Relaxed surfaces of CdIn2S4 (Fd-3m)

Miller indices refer to the conventional cell with roughly a = 10.8 Å. A slab's termination, or an adsorbate's site, needn't be the most stable one. Unless it was free, the lattice is the bulk crystal's, which may come from another functional.

A (111) slab with CO added as an adsorbate (1 C, 8 Cd, 16 In, 1 O and 32 S atoms), relaxed in r2SCAN with the first 39 atoms held:
58
Lattice="7.7202 0 0 0 13.3717 0 0 0 26.987" pbc="T T F"
In 5.79 3.279 6.561
Cd 1.93 5.827 7.314
S 1.93 8.158 7.281
S 0.256 11.104 7.394
S 3.605 11.104 7.394
S 5.79 1.149 7.626
S 3.921 4.378 7.586
S 7.659 4.378 7.586
S 5.79 7.761 7.614
Cd 5.79 11.918 7.663
S 1.93 1.19 7.763
In 0.014 8.976 8.833
In 3.846 8.976 8.833
In 1.93 12.243 8.966
In 5.79 5.752 9.164
In 0.099 2.117 9.265
In 3.761 2.117 9.265
S 5.79 3.362 10.382
S 1.93 10.009 10.356
S 5.79 9.925 10.473
S 3.94 6.827 10.574
S 7.641 6.827 10.574
S 0.145 -0.001 10.699
S 3.715 -0.001 10.699
S 1.93 3.189 10.777
Cd 1.93 5.621 11.555
Cd 5.79 12.188 11.638
In 5.79 7.939 12.119
In 1.93 0.976 12.368
Cd 1.93 10.098 12.849
Cd 5.79 3.294 12.932
S 5.79 5.725 13.71
S 4.005 8.915 13.788
S 7.575 8.915 13.788
S 0.08 2.087 13.913
S 3.781 2.087 13.913
S 1.93 12.362 14.014
S 1.93 5.553 14.105
S 5.79 12.277 14.131
In 5.79 9.909 15.262
In 3.927 6.666 15.364
In 7.653 6.668 15.362
In 3.912 0.142 15.528
In 7.674 0.139 15.527
In 1.931 3.287 15.516
S 5.79 7.778 16.715
S 1.933 1.024 16.885
Cd 5.791 3.289 16.885
S 0.16 4.554 16.931
S 3.701 4.552 16.933
S 1.931 7.61 16.909
S 5.794 0.863 17.086
S 4.287 11.084 17.208
S 7.314 11.075 17.203
Cd 1.948 9.942 17.48
C 5.805 10.913 18.258
In 1.928 5.562 18.928
O 5.805 10.727 19.423

A (111) slab with CO added as an adsorbate (1 C, 8 Cd, 16 In, 1 O and 32 S atoms), relaxed in r2SCAN with the first 39 atoms held:
58
Lattice="7.7202 0 0 0 13.3717 0 0 0 26.987" pbc="T T F"
In 5.79 3.279 6.561
Cd 1.93 5.827 7.314
S 1.93 8.158 7.281
S 0.256 11.104 7.394
S 3.605 11.104 7.394
S 5.79 1.149 7.626
S 3.921 4.378 7.586
S 7.659 4.378 7.586
S 5.79 7.761 7.614
Cd 5.79 11.918 7.663
S 1.93 1.19 7.763
In 0.014 8.976 8.833
In 3.846 8.976 8.833
In 1.93 12.243 8.966
In 5.79 5.752 9.164
In 0.099 2.117 9.265
In 3.761 2.117 9.265
S 5.79 3.362 10.382
S 1.93 10.009 10.356
S 5.79 9.925 10.473
S 3.94 6.827 10.574
S 7.641 6.827 10.574
S 0.145 -0.001 10.699
S 3.715 -0.001 10.699
S 1.93 3.189 10.777
Cd 1.93 5.621 11.555
Cd 5.79 12.188 11.638
In 5.79 7.939 12.119
In 1.93 0.976 12.368
Cd 1.93 10.098 12.849
Cd 5.79 3.294 12.932
S 5.79 5.725 13.71
S 4.005 8.915 13.788
S 7.575 8.915 13.788
S 0.08 2.087 13.913
S 3.781 2.087 13.913
S 1.93 12.362 14.014
S 1.93 5.553 14.105
S 5.79 12.277 14.131
In 3.957 6.796 15.222
In 7.623 6.796 15.222
In 1.93 3.173 15.317
In 5.79 10.047 15.524
In 3.874 13.313 15.654
In 7.707 13.313 15.654
S 5.79 7.728 16.727
S 1.93 7.756 16.846
Cd 1.93 10.353 16.759
S 1.93 1.162 16.874
S 0.065 4.544 16.899
S 3.796 4.544 16.898
Cd 5.79 3.095 17.14
S 4.107 11.183 17.092
S 7.473 11.183 17.092
S 5.79 0.764 17.208
In 1.93 5.632 17.939
C 1.961 6.004 20.346
O 1.989 6.39 21.397

A (111) slab with CO added as an adsorbate (1 C, 8 Cd, 16 In, 1 O and 32 S atoms), relaxed in r2SCAN with the first 39 atoms held:
58
Lattice="7.7202 0 0 0 13.3717 0 0 0 26.987" pbc="T T F"
In 5.79 3.279 6.561
Cd 1.93 5.827 7.314
S 1.93 8.158 7.281
S 0.256 11.104 7.394
S 3.605 11.104 7.394
S 5.79 1.149 7.626
S 3.921 4.378 7.586
S 7.659 4.378 7.586
S 5.79 7.761 7.614
Cd 5.79 11.918 7.663
S 1.93 1.19 7.763
In 0.014 8.976 8.833
In 3.846 8.976 8.833
In 1.93 12.243 8.966
In 5.79 5.752 9.164
In 0.099 2.117 9.265
In 3.761 2.117 9.265
S 5.79 3.362 10.382
S 1.93 10.009 10.356
S 5.79 9.925 10.473
S 3.94 6.827 10.574
S 7.641 6.827 10.574
S 0.145 -0.001 10.699
S 3.715 -0.001 10.699
S 1.93 3.189 10.777
Cd 1.93 5.621 11.555
Cd 5.79 12.188 11.638
In 5.79 7.939 12.119
In 1.93 0.976 12.368
Cd 1.93 10.098 12.849
Cd 5.79 3.294 12.932
S 5.79 5.725 13.71
S 4.005 8.915 13.788
S 7.575 8.915 13.788
S 0.08 2.087 13.913
S 3.781 2.087 13.913
S 1.93 12.362 14.014
S 1.93 5.553 14.105
S 5.79 12.277 14.131
In 3.934 6.675 15.335
In 5.907 9.963 15.288
In 7.642 6.615 15.389
In 3.856 0.159 15.455
In 1.876 3.286 15.494
In 7.679 0.027 15.636
S 5.764 7.836 16.728
S 1.919 1.066 16.883
Cd 5.7 3.191 16.879
S 0.062 4.498 16.925
S 3.669 4.554 16.91
S 1.957 7.484 16.937
S 5.66 0.77 17.111
Cd 1.218 9.7 17.082
S 7.211 11.273 17.113
S 3.688 10.716 18.322
In 1.881 5.411 18.934
C 3.225 11.955 19.177
O 2.909 12.836 19.844

A (111) slab (8 Cd, 16 In and 32 S atoms), relaxed in r2SCAN with the first 39 atoms held:
56
Lattice="7.7202 0 0 0 13.3717 0 0 0 26.987" pbc="T T F"
In 5.79 3.279 6.561
Cd 1.93 5.827 7.314
S 1.93 8.158 7.281
S 0.256 11.104 7.394
S 3.605 11.104 7.394
S 5.79 1.149 7.626
S 3.921 4.378 7.586
S 7.659 4.378 7.586
S 5.79 7.761 7.614
Cd 5.79 11.918 7.663
S 1.93 1.19 7.763
In 0.014 8.976 8.833
In 3.846 8.976 8.833
In 1.93 12.243 8.966
In 5.79 5.752 9.164
In 0.099 2.117 9.265
In 3.761 2.117 9.265
S 5.79 3.362 10.382
S 1.93 10.009 10.356
S 5.79 9.925 10.473
S 3.94 6.827 10.574
S 7.641 6.827 10.574
S 0.145 -0.001 10.699
S 3.715 -0.001 10.699
S 1.93 3.189 10.777
Cd 1.93 5.621 11.555
Cd 5.79 12.188 11.638
In 5.79 7.939 12.119
In 1.93 0.976 12.368
Cd 1.93 10.098 12.849
Cd 5.79 3.294 12.932
S 5.79 5.725 13.71
S 4.005 8.915 13.788
S 7.575 8.915 13.788
S 0.08 2.087 13.913
S 3.781 2.087 13.913
S 1.93 12.362 14.014
S 1.93 5.553 14.105
S 5.79 12.277 14.131
In 3.96 6.795 15.22
In 7.62 6.795 15.22
In 1.93 3.167 15.318
In 5.79 10.047 15.524
In 3.87 13.304 15.652
In 7.71 13.304 15.652
S 5.79 7.723 16.72
Cd 1.93 10.343 16.805
S 1.93 1.158 16.865
S 0.063 4.541 16.891
S 3.798 4.54 16.891
S 1.93 7.752 16.861
S 4.109 11.18 17.09
S 7.471 11.179 17.091
S 5.79 0.761 17.201
Cd 5.79 3.092 17.151
In 1.931 5.625 17.934
